Relaxed surfaces of ClFO3 (R3m)

Miller indices refer to the conventional cell with roughly a = 7.6 Å, c = 4.6 Å. A slab's termination, or an adsorbate's site, needn't be the most stable one. Unless it was free, the lattice is the bulk crystal's, which may come from another functional.

A (11-20) slab (4 Cl, 4 F and 12 O atoms), relaxed in r2SCAN+rVV10:
20
Lattice="4.6755 0 0 1.5585 4.4056 0 0 0 27.3684" pbc="T T F"
O 1.857 3.723 6.755
Cl 0.001 0 7.947
O 4.94 1.381 7.944
F 4.587 4.382 7.952
O 1.862 3.726 9.139
O 3.415 1.516 10.586
F 1.477 2.201 11.777
Cl 3.123 2.204 11.777
O 3.41 3.58 11.776
O 3.415 1.517 12.968
O 1.856 3.72 14.4
Cl 0.006 0.001 15.592
O 4.969 1.377 15.592
F 4.594 4.403 15.592
O 1.856 3.719 16.782
O 3.42 1.523 18.229
F 1.47 2.179 19.417
Cl 3.118 2.203 19.422
O 3.382 3.584 19.424
O 3.415 1.52 20.613

A (10-11) slab (4 Cl, 4 F and 12 O atoms), relaxed in r2SCAN+rVV10 with the first 8 atoms held:
20
Lattice="4.6732 0 0 -1.557 4.4062 0 0 0 27.3653" pbc="T T F"
O 2.108 0.917 11.77
O 0.163 2.293 11.77
Cl 1.556 2.2 11.931
O 2.108 2.98 12.962
F 0.546 0.772 14.404
O 3.277 0.088 15.587
O -1.009 3.119 15.587
Cl 3.113 4.402 15.747
F 0.583 0.825 6.789
O 3.294 0.111 7.909
O -0.993 3.143 7.909
Cl 0.012 0.017 8.09
O 0.54 0.764 9.159
F 2.105 2.976 10.591
O 0.548 0.774 16.781
F 2.128 3.009 18.289
O 2.106 0.917 19.407
O 0.163 2.291 19.407
Cl 1.553 2.196 19.592
O 2.08 2.941 20.662

A (10-10) slab (6 Cl, 6 F and 18 O atoms), relaxed in r2SCAN+rVV10 with the first 13 atoms held:
30
Lattice="4.6755 0 0 0 7.6308 0 0 0 26.6172" pbc="T T F"
O 1.851 1.191 11.036
O 1.851 6.44 11.036
O 3.41 3.815 11.176
F 1.474 3.815 12.551
Cl 3.12 3.815 12.551
O 3.41 2.624 13.239
O 3.41 5.007 13.239
O 0.293 0 13.378
Cl 0.003 0 14.754
F 3.032 0 14.754
O 0.293 1.191 15.442
O 0.293 6.44 15.442
O 1.851 3.815 15.581
O 4.591 3.815 6.702
Cl 4.406 3.815 8.095
F 2.763 3.815 8.219
O 0.068 2.623 8.759
O 0.068 5.008 8.759
O 1.877 0 8.972
Cl 1.57 0 10.343
F 4.6 0 10.328
Cl 1.527 3.815 16.95
F 4.556 3.815 16.909
O 1.798 2.624 17.646
O 1.798 5.006 17.646
O 3.515 0 17.773
F 1.65 0 19.242
Cl 3.296 0 19.162
O 3.617 1.192 19.834
O 3.617 6.439 19.834

A (31-42) slab (8 Cl, 8 F and 24 O atoms), relaxed in r2SCAN+rVV10 with the first 16 atoms held:
40
Lattice="4.6732 0 0 1.5547 11.6595 0 0 0 25.882" pbc="T T F"
Cl 3.113 3.335 10.67
F 3.66 9.657 11.097
O 2.108 0.331 11.541
O 3.665 2.935 11.9
O 1.717 10.691 11.992
Cl 3.111 10.831 12.113
F 2.103 5.494 12.54
O 2.105 7.827 12.984
O 3.662 10.431 13.342
O 4.834 6.527 13.434
Cl 1.554 6.667 13.555
F 0.546 1.331 13.982
O 0.548 3.664 14.426
O 2.105 6.268 14.785
O 3.277 2.364 14.876
Cl 4.67 2.504 14.998
F 2.885 11.13 6.449
O 3.997 0.122 7.521
O 1.243 1.528 7.629
Cl 0.706 0.235 7.753
F 5.384 6.435 8.175
O 5.336 8.77 8.605
O 2.765 11.121 8.815
O 3.406 7.435 9.01
Cl 4.795 7.598 9.163
F 3.656 2.16 9.658
O 3.663 4.495 10.098
O 5.318 7.216 10.412
O 1.719 3.197 10.551
F 4.952 8.707 15.452
O 4.908 11.009 16.05
O 0.546 2.106 16.23
O 2.959 9.663 16.306
Cl 4.344 9.806 16.51
F 3.02 4.472 16.859
O 0.974 5.382 17.628
O 2.934 6.735 17.594
O 4.834 9.329 17.738
Cl 2.342 5.507 17.936
O 2.745 4.954 19.165

A (21-31) slab (6 Cl, 6 F and 18 O atoms), relaxed in r2SCAN+rVV10 with the first 13 atoms held:
30
Lattice="4.6732 0 0 -0.0023 7.6336 0 0 0 26.6188" pbc="T T F"
O 3.665 3.66 11.036
O 2.108 1.035 11.176
F 2.103 6.294 11.181
O 0.16 7.477 11.864
Cl 1.556 0.004 11.957
O 2.105 7.478 13.24
F 0.546 2.478 13.384
O 0.548 4.853 13.379
O 3.277 3.661 14.067
Cl 4.67 3.822 14.16
O 0.548 3.662 15.443
O 3.665 1.037 15.582
F 3.66 6.296 15.587
F 0.853 6.353 6.703
O 0.836 1.091 6.805
O 3.554 7.484 7.365
Cl 0.271 0.016 7.512
O 0.774 7.437 8.808
O 3.703 4.813 8.95
F 3.706 2.437 9.001
O 1.749 3.628 9.619
Cl 3.14 3.794 9.738
O 1.714 7.477 16.258
Cl 3.109 0.006 16.36
O 3.649 7.481 17.647
F 1.914 2.507 17.746
O 1.797 4.875 17.938
O 4.566 3.534 18.438
Cl 1.272 3.754 18.603
O 1.777 3.512 19.893

A (11-23) slab (8 Cl, 8 F and 24 O atoms), relaxed in r2SCAN+rVV10 with the first 15 atoms held:
40
Lattice="4.6732 0 0 -1.557 11.6565 0 0 0 25.8821" pbc="T T F"
O 0.163 3.364 10.997
F 2.105 11.116 11.098
Cl 1.556 3.329 11.179
O 2.108 2.065 11.448
O 2.108 4.404 11.898
O 0.163 10.858 12.44
F 3.662 6.953 12.541
Cl 1.556 10.823 12.622
O 2.108 9.558 12.891
O 3.665 0.241 13.341
O 1.72 6.694 13.883
F 0.546 2.789 13.984
Cl 3.113 6.659 14.065
O 3.665 5.395 14.333
O -1.009 7.734 14.784
F 1.332 0.334 7.14
O 2.66 10.627 7.902
F 0.703 8.186 8.285
Cl -1.127 11.576 8.444
O -0.141 1.153 8.809
O -0.152 11.07 9.323
O 3.383 7.856 9.52
O 0.451 6.23 9.605
F 2.102 3.617 9.665
Cl 0.082 7.587 9.675
O 0.745 8.348 10.653
O 3.318 2.525 15.379
Cl 0.043 2.461 15.512
F 1.298 9.59 15.615
O 0.579 1.179 15.728
O 0.637 3.504 16.245
F 1.637 6.279 16.734
O -0.696 10.023 16.819
Cl 0.689 10.074 17.057
O 1.241 11.36 17.196
O 3.055 4.725 17.836
O 1.193 9.098 17.936
O 3.5 7.061 17.981
Cl 2.559 6.02 18.071
O 1.612 6.134 19.105

A (13-41) slab (6 Cl, 6 F and 18 O atoms), relaxed in r2SCAN+rVV10 with the first 14 atoms held:
30
Lattice="5.3968 0 0 2.7024 8.534 0 0 0 24.203" pbc="T T F"
O 7.145 6.047 10.075
O 3.431 0.394 10.183
O 3.433 4.448 10.607
F 4.454 7.337 10.719
Cl 2.702 0.005 11.32
O 1.747 0.927 11.781
O 6.131 3.808 11.889
O 6.133 7.863 12.314
F 4.452 2.217 12.426
Cl 5.402 3.419 13.026
O 4.447 4.341 13.487
O 3.435 7.222 13.596
O 6.131 2.743 14.02
F 7.152 5.631 14.132
O 0.727 1.919 6.674
F 4.425 0.388 7.302
Cl 5.397 1.593 7.832
O 4.465 2.556 8.26
O 3.434 5.517 8.476
O 0.731 0.954 8.851
F 1.753 3.924 9.011
Cl 2.705 5.125 9.612
Cl 2.707 6.833 14.733
O 7.145 7.754 15.195
O 3.425 2.156 15.336
O 3.435 6.158 15.729
F 1.728 0.612 15.954
Cl 2.707 1.82 16.496
O 1.772 2.774 16.937
O 3.44 1.169 17.504

A (02-21) slab (6 Cl, 6 F and 18 O atoms), relaxed in r2SCAN+rVV10 with the first 14 atoms held:
30
Lattice="5.3968 0 0 0.002 5.3968 0 0 0 28.7168" pbc="T T F"
O 3.431 1.745 11.153
O 1.747 3.43 11.153
O 0.732 0.732 12.167
F 4.452 4.45 12.173
Cl 0.004 0.004 13.123
O 4.445 0.733 13.852
O 0.734 4.445 13.852
F 1.753 1.753 14.871
O 3.433 3.432 14.865
Cl 2.704 2.703 15.821
O 3.433 1.747 16.55
O 1.749 3.432 16.55
O 0.734 0.734 17.564
F 4.454 4.452 17.569
O 0.724 0.724 6.656
F 4.446 4.444 6.712
Cl 0.006 0.006 7.628
O 4.46 0.748 8.363
O 0.75 4.459 8.363
F 1.76 1.759 9.468
O 3.44 3.439 9.478
Cl 2.705 2.704 10.424
Cl 0.005 0.005 18.518
O 4.447 0.735 19.248
O 0.736 4.447 19.248
F 1.847 1.846 20.086
O 3.485 3.484 20.608
Cl 2.623 2.622 21.31
O 3.24 1.555 21.986
O 1.556 3.24 21.986

A (12-32) slab (6 Cl, 6 F and 18 O atoms), relaxed in r2SCAN+rVV10 with the first 14 atoms held:
30
Lattice="5.3968 0 0 -2.7004 8.5321 0 0 0 24.198" pbc="T T F"
O -0.732 3.984 10.068
F 3.645 1.107 10.184
O 0.952 5.582 10.601
O 1.966 2.702 10.709
Cl 2.695 1.708 11.385
O 1.966 0.571 11.775
F -1.753 6.227 11.89
O 3.65 2.17 12.308
O 1.964 7.822 12.416
Cl 2.693 6.828 13.092
O 1.964 5.691 13.482
F 0.945 2.815 13.597
O -1.749 7.289 14.014
O -0.734 4.409 14.123
F -1.729 8.05 6.706
O 4.714 1.129 7.25
Cl 0.017 0.099 7.903
O 1.953 7.499 8.249
F 0.963 4.498 8.492
O 0.965 0.513 8.856
O -0.715 6.1 8.979
Cl 0.008 5.112 9.669
Cl 0.003 3.423 14.801
F 0.822 8.137 15.027
O -0.722 2.288 15.206
O 0.964 3.891 15.714
O 1.891 0.729 16.331
Cl 0.149 8.249 16.52
O -0.359 6.951 16.712
O 3.958 0.061 17.314

A (40-41) slab (7 Cl, 7 F and 21 O atoms), relaxed in r2SCAN+rVV10 with the first 15 atoms held:
35
Lattice="7.6336 0 0 3.8196 6.6093 0 0 0 24.8316" pbc="T T F"
O 7.793 4.497 10.273
Cl 3.815 2.201 10.437
F 1.341 0.774 11.447
O 6.599 0.778 11.443
O 3.976 5.324 11.443
O 3.975 2.294 11.831
Cl 11.45 6.607 11.995
O 7.791 3.121 13.001
O 6.601 5.184 13.001
F 8.976 5.18 13.004
O 0.156 0.09 13.388
Cl 7.631 4.404 13.553
O 3.973 0.918 14.559
O 2.783 2.981 14.559
F 5.157 2.976 14.562
F 1.332 0.769 6.766
O 6.593 0.775 6.768
O 3.97 5.321 6.768
Cl 11.449 6.607 7.315
O 7.815 3.136 8.318
O 6.625 5.198 8.318
F 8.998 5.193 8.352
O 0.157 0.091 8.71
Cl 7.649 4.414 8.877
O 3.976 0.919 9.884
O 2.785 2.982 9.884
F 5.159 2.977 9.889
O 7.789 4.495 14.947
Cl 3.813 2.2 15.111
F 1.349 0.778 16.04
O 6.612 0.786 16.15
O 3.989 5.331 16.15
O 3.971 2.292 16.504
Cl 0.034 0.019 16.673
O 0.261 0.15 18.054

A (01-12) slab (6 Cl, 6 F and 18 O atoms), relaxed in r2SCAN+rVV10 with the first 13 atoms held:
30
Lattice="4.6732 0 0 0 7.6308 0 0 0 26.6141" pbc="T T F"
O 2.108 2.624 11.028
O 2.108 5.007 11.028
F 3.662 0 11.178
O 1.72 0 12.544
Cl 3.113 0 12.73
O 3.665 1.191 13.232
O 3.665 6.44 13.232
F 0.546 3.815 13.382
O 3.277 3.815 14.748
Cl 4.67 3.815 14.934
O 0.548 2.624 15.436
O 0.548 5.007 15.436
F 2.103 0 15.586
F 0.39 0 6.728
O 3.103 0 8.059
Cl 4.495 0 8.263
O 0.361 1.193 8.778
O 0.361 6.438 8.778
F 2.106 3.815 8.979
O 0.165 3.815 10.341
Cl 1.559 3.815 10.519
O 0.167 0 16.959
Cl 1.561 0 17.135
O 2.113 1.191 17.639
O 2.113 6.44 17.639
F 3.87 3.815 17.851
O 1.91 3.815 19.185
Cl 3.301 3.815 19.389
O 3.843 2.624 19.903
O 3.843 5.007 19.903

A (0001) slab (7 Cl, 7 F and 21 O atoms), relaxed in r2SCAN+rVV10 with the first 20 atoms held:
35
Lattice="7.6308 0 0 3.8154 6.6085 0 0 0 24.827" pbc="T T F"
F 7.631 4.406 9.887
Cl 3.815 2.203 9.975
O 3.815 0.827 10.265
O 2.624 2.891 10.265
O 5.007 2.891 10.265
F 0 0 11.445
Cl 7.631 4.406 11.533
O 7.631 3.03 11.823
O 6.44 5.093 11.823
O 8.822 5.093 11.823
F 3.815 2.203 13.004
Cl 0 0 13.092
O 1.191 0.688 13.382
O 6.44 0.688 13.382
O 3.815 5.233 13.382
F 7.631 4.406 14.562
Cl 3.815 2.203 14.65
O 3.815 0.827 14.94
O 2.624 2.891 14.94
O 5.007 2.891 14.94
F 0 0 6.716
F 3.815 2.203 8.339
Cl 0 0 8.354
O 1.191 0.688 8.647
O 6.44 0.688 8.647
O 3.815 5.233 8.647
F 0 0 16.177
Cl 7.631 4.406 16.2
O 7.631 3.031 16.494
O 6.44 5.093 16.494
O 8.821 5.093 16.494
Cl 0 0 17.819
O 1.191 0.688 18.112
O 6.44 0.688 18.112
O 3.815 5.233 18.112
